Relaxed crystal structures

GdTeCl (Pmmn), relaxed in r2SCAN+rVV10:
{"group": "Pmmn", "origin": 2, "cell": {"a": 4.21, "b": 6.111, "c": 7.86}, "sites": [["Gd", "2a", 0.25, 0.25, 0.1602], ["Te", "2b", 0.25, 0.75, 0.1322], ["Cl", "2b", 0.25, 0.75, 0.6264]]}

KGdTe4 (P4/nbm), relaxed in r2SCAN+rVV10:
{"group": "P4/nbm", "origin": 2, "cell": {"a": 6.85, "c": 8.643}, "sites": [["Gd", "2a", 0.25, 0.25, 0], ["K", "2b", 0.25, 0.25, 0.5], ["Te", "8m", 0.1056, -0.1056, 0.2146]]}

CsGdZnTe3 (Cmcm), relaxed in r2SCAN+rVV10:
{"group": "Cmcm", "cell": {"a": 4.413, "b": 16.713, "c": 11.714}, "sites": [["Cs", "4c", 0, 0.7437, 0.25], ["Gd", "4a", 0, 0, 0], ["Zn", "4c", 0, 0.4597, 0.25], ["Te", "8f", 0, 0.376, 0.0592], ["Te", "4c", 0, 0.0581, 0.25]]}

Cs2TlGdTe4 (I-42m), relaxed in r2SCAN+rVV10:
{"group": "I-42m", "cell": {"a": 9.179, "c": 7.608}, "sites": [["Gd", "2a", 0, 0, 0], ["Tl", "2b", 0, 0, 0.5], ["Cs", "4c", 0, 0.5, 0], ["Te", "8i", 0.1738, 0.1738, 0.2599]]}

Cs2GdAlTe4 (I-42m), relaxed in r2SCAN+rVV10:
{"group": "I-42m", "cell": {"a": 9.149, "c": 7.472}, "sites": [["Gd", "2a", 0, 0, 0], ["Al", "2b", 0, 0, 0.5], ["Cs", "4c", 0, 0.5, 0], ["Te", "8i", 0.1633, 0.1633, 0.2823]]}

Tl2GdInTe4 (I-42m), relaxed in r2SCAN+rVV10:
{"group": "I-42m", "cell": {"a": 8.411, "c": 7.5}, "sites": [["Gd", "2a", 0, 0, 0], ["In", "2b", 0, 0, 0.5], ["Tl", "4c", 0, 0.5, 0], ["Te", "8i", 0.188, 0.188, 0.2701]]}

KBa2GdTe4 (I4/mmm), relaxed in r2SCAN+rVV10:
{"group": "I4/mmm", "cell": {"a": 6.758, "c": 13.792}, "sites": [["Gd", "2a", 0, 0, 0], ["K", "2b", 0, 0, 0.5], ["Ba", "4d", 0, 0.5, 0.25], ["Te", "4c", 0, 0.5, 0], ["Te", "4e", 0, 0, 0.222]]}

KBa2GdTe4 (Fmm2), relaxed in r2SCAN+rVV10:
{"group": "Fmm2", "cell": {"a": 13.764, "b": 9.613, "c": 9.633}, "sites": [["Gd", "4a", 0, 0, 0.032], ["K", "4a", 0, 0, 0.509], ["Ba", "8b", 0.25, 0.25, 0.2548], ["Te", "8c", 0, 0.2411, 0.2497], ["Te", "8d", 0.2221, 0, 0.0039]]}

TlBa2GdTe4 (Fmm2), relaxed in r2SCAN+rVV10:
{"group": "Fmm2", "cell": {"a": 13.728, "b": 9.561, "c": 9.564}, "sites": [["Gd", "4a", 0, 0, 0.031], ["Tl", "4a", 0, 0, 0.5123], ["Ba", "8b", 0.25, 0.25, 0.2606], ["Te", "8c", 0, 0.2419, 0.2589], ["Te", "8d", 0.223, 0, 0.0099]]}

KSr2GdTe4 (I4/mmm), relaxed in r2SCAN+rVV10:
{"group": "I4/mmm", "cell": {"a": 6.568, "c": 13.273}, "sites": [["Gd", "2a", 0, 0, 0], ["K", "2b", 0, 0, 0.5], ["Sr", "4d", 0, 0.5, 0.25], ["Te", "4c", 0, 0.5, 0], ["Te", "4e", 0, 0, 0.2314]]}

KBa2GdTe4 (I-4m2), relaxed in r2SCAN+rVV10:
{"group": "I-4m2", "cell": {"a": 6.782, "c": 13.555}, "sites": [["Gd", "2a", 0, 0, 0], ["Ba", "2b", 0, 0, 0.5], ["Ba", "2c", 0, 0.5, 0.25], ["K", "2d", 0, 0.5, 0.75], ["Te", "4e", 0, 0, 0.2253], ["Te", "4f", 0, 0.5, -0.0007]]}

CsSr2GdTe4 (I4/mmm), relaxed in r2SCAN+rVV10:
{"group": "I4/mmm", "cell": {"a": 6.768, "c": 13.448}, "sites": [["Gd", "2a", 0, 0, 0], ["Cs", "2b", 0, 0, 0.5], ["Sr", "4d", 0, 0.5, 0.25], ["Te", "4c", 0, 0.5, 0], ["Te", "4e", 0, 0, 0.2263]]}

NaBa2GdTe4 (I4/mmm), relaxed in r2SCAN+rVV10:
{"group": "I4/mmm", "cell": {"a": 6.663, "c": 13.801}, "sites": [["Gd", "2a", 0, 0, 0], ["Na", "2b", 0, 0, 0.5], ["Ba", "4d", 0, 0.5, 0.25], ["Te", "4c", 0, 0.5, 0], ["Te", "4e", 0, 0, 0.2219]]}
